Relaxed point defects in Zn2Mo3O8 (P63mc)

Each is one defect in a periodic cell, named by the atoms that it adds and removes. Nearby atoms may have rearranged, and its site needn't be the most stable one. Unless it was free, the lattice is the bulk crystal's, which may come from another functional.

Fe in place of one Mo atom (FeMo17O48Zn12, charge +1, atomic moments summing to 1 μB), loosely relaxed in r2SCAN:
78
Lattice="0 0 9.9285 8.6424 4.9897 0 0 9.9794 0" pbc="T T T"
Zn 5.75 3.329 0.021
Zn 2.871 8.323 0.018
O 2.871 4.989 0.557
O 8.636 4.995 0.558
O 5.748 9.985 0.554
O 1.52 2.447 0.831
O 4.203 2.435 0.827
O 5.752 5.107 0.83
O 1.332 7.431 0.828
O 4.424 7.427 0.813
O 7.086 7.429 0.811
O 2.872 10.108 0.829
O 8.631 10.105 0.813
O 7.302 12.411 0.813
Mo 1.246 0.735 1.973
Mo 2.865 3.542 1.974
Mo 1.614 5.717 1.969
Mo 4.129 5.715 1.969
Mo 7.378 5.721 1.969
Mo 5.753 8.531 1.968
Mo 4.497 10.708 1.976
Mo 7.01 10.709 1.966
Mo 8.638 13.522 1.971
O 2.873 1.666 3.037
O 5.756 6.659 3.027
O 8.633 11.641 3.026
O 1.429 4.169 3.14
O 4.307 4.161 3.135
O 7.195 4.161 3.128
O 2.873 6.655 3.128
O 8.626 6.655 3.138
O 7.196 9.149 3.125
O 1.43 9.155 3.136
O 4.317 9.151 3.141
O 5.755 11.642 3.139
Zn 5.756 3.34 4.275
Zn 2.865 8.31 4.276
Zn 8.634 8.319 4.284
Zn 2.877 1.663 4.976
Zn 5.771 6.664 4.967
Zn 8.636 11.628 4.965
O 0.004 0.009 5.529
O 2.877 4.981 5.529
O 5.837 9.939 5.625
O 1.342 2.551 5.806
O 5.761 4.874 5.796
O 1.54 7.542 5.795
O 4.221 7.547 5.794
O 7.313 7.578 5.833
O 2.925 9.848 5.832
O 8.616 9.839 5.835
O 4.457 12.498 5.829
O 7.098 12.53 5.793
Mo 1.608 4.263 6.938
Mo 4.133 4.26 6.943
Mo 7.382 4.269 6.93
Mo 2.875 6.438 6.932
Mo 8.633 6.454 6.942
Fe 7.165 9.17 6.863
Mo 1.255 9.257 6.941
Mo 4.531 9.217 6.954
Mo 5.805 11.43 6.957
O 8.592 8.344 7.947
O 2.924 8.335 7.981
O 5.757 8.347 7.985
O 4.307 10.818 8.048
O 7.172 10.797 7.987
O 5.769 13.259 7.983
O 1.436 0.832 8.099
O 2.877 3.328 8.099
O 1.436 5.827 8.097
O 4.322 5.824 8.09
O 7.194 5.822 8.098
O 8.639 13.302 8.089
Zn 2.874 1.667 9.269
Zn 0 6.649 9.259
Zn 5.765 6.653 9.26
Zn 8.625 8.325 9.907

Fe in place of one Mo atom (FeMo17O48Zn12, charge +3, atomic moments summing to 1 μB), loosely relaxed in r2SCAN:
78
Lattice="0 0 9.9285 8.6424 4.9897 0 0 9.9794 0" pbc="T T T"
Zn 2.852 8.334 0.02
O 2.893 4.995 0.579
O 0.155 9.883 0.615
O 5.752 9.969 0.578
O 1.434 2.447 0.84
O 4.162 2.443 0.82
O 1.309 7.407 0.829
O 4.425 7.428 0.824
O 2.871 10.139 0.84
O 8.605 10.134 0.821
O 7.285 12.472 0.828
O 5.79 5.114 0.864
O 7.098 7.397 0.854
Mo 1.264 0.909 1.915
Mo 8.538 13.43 1.946
Mo 2.899 3.563 2.001
Mo 1.622 5.728 1.976
Mo 4.141 5.739 1.982
Mo 7.369 5.73 2.007
Mo 5.738 8.516 1.988
Mo 4.486 10.699 1.984
Mo 7.006 10.684 1.995
O 1.383 9.168 2.911
O 2.826 1.64 3.044
O 5.796 6.637 3.044
O 8.634 11.686 3.038
O 7.154 4.149 3.119
O 1.422 4.17 3.124
O 2.868 6.673 3.127
O 8.617 6.691 3.144
O 7.182 9.149 3.145
O 4.298 9.152 3.145
O 5.742 11.653 3.125
O 4.31 4.178 3.152
Zn 5.729 3.323 4.33
Zn 2.836 8.332 4.28
Zn 8.636 8.356 4.335
Zn 0.003 6.642 5.01
Zn 5.786 6.655 5.002
Zn 2.88 11.638 5.021
O 0.013 0.007 5.541
O 2.893 4.97 5.53
O 5.866 9.919 5.632
O 1.343 2.55 5.81
O 5.777 4.864 5.807
O 4.239 7.543 5.798
O 1.563 7.551 5.769
O 7.324 7.57 5.844
O 2.927 9.832 5.807
O 8.628 9.844 5.837
O 4.463 12.49 5.83
O 7.102 12.523 5.8
Mo 1.622 4.254 6.943
Mo 4.146 4.252 6.947
Mo 2.894 6.435 6.928
Mo 4.551 9.196 6.948
Fe 7.186 9.16 6.876
Mo 1.273 9.256 6.949
Mo 7.391 14.244 6.946
Mo 8.641 6.453 6.957
Mo 5.826 11.412 6.957
O 2.939 8.332 7.985
O 5.781 8.35 7.997
O 8.606 8.342 7.957
O 4.328 10.799 8.034
O 7.183 10.778 8
O 5.779 13.245 7.986
O 2.887 3.326 8.107
O 1.46 5.819 8.091
O 4.331 5.816 8.095
O 7.217 5.809 8.132
O 0.015 8.298 8.089
O 1.455 10.806 8.107
Zn 0.034 6.62 9.209
Zn 5.756 6.662 9.233
Zn 2.934 11.622 9.2
Zn 5.687 3.359 9.919
Zn 8.529 8.394 9.876
